Relaxed crystal structures

Ge3Te4 (R-3m), relaxed in r2SCAN+D4:
{"group": "R-3m", "cell": {"a": 4.013, "c": 41.271}, "sites": [["Ge", "3a", 0, 0, 0], ["Ge", "6c", 0, 0, 0.2433], ["Te", "6c", 0, 0, 0.127], ["Te", "6c", 0, 0, 0.3749]]}

GeAs2Te4 (R-3m), no spin, relaxed in r2SCAN+D4:
{"group": "R-3m", "cell": {"a": 4.081, "c": 40.923}, "sites": [["Ge", "3a", 0, 0, 0], ["As", "6c", 0, 0, 0.2451], ["Te", "6c", 0, 0, 0.1263], ["Te", "6c", 0, 0, 0.3761]]}

Ge3Te4 (R-3m), relaxed in optB88-vdW:
{"group": "R-3m", "cell": {"a": 4.078, "c": 41.302}, "sites": [["Ge", "3a", 0, 0, 0], ["Ge", "6c", 0, 0, 0.2416], ["Te", "6c", 0, 0, 0.1295], ["Te", "6c", 0, 0, 0.3758]]}

SiAs (P-3m1), relaxed in r2SCAN+D4:
{"group": "P-3m1", "cell": {"a": 3.676, "c": 7.869}, "sites": [["Si", "2c", 0, 0, 0.1475], ["As", "2d", "1/3", "2/3", 0.2829]]}

AgTe5 (P-1), relaxed in r2SCAN+D4:
{"group": "P-1", "cell": {"a": 10.688, "b": 4.363, "c": 7.769, "alpha": 89.22, "beta": 89.69, "gamma": 92.2}, "sites": [["Ag", "2i", 0.8372, 0.7381, 0.9088], ["Te", "2i", -0.0143, 0.7254, 0.2026], ["Te", "2i", 0.671, 0.2164, 0.0621], ["Te", "2i", 0.8365, 0.2682, 0.3975], ["Te", "2i", 0.3052, 0.279, 0.3936], ["Te", "2i", 0.489, 0.7898, 0.2406]]}
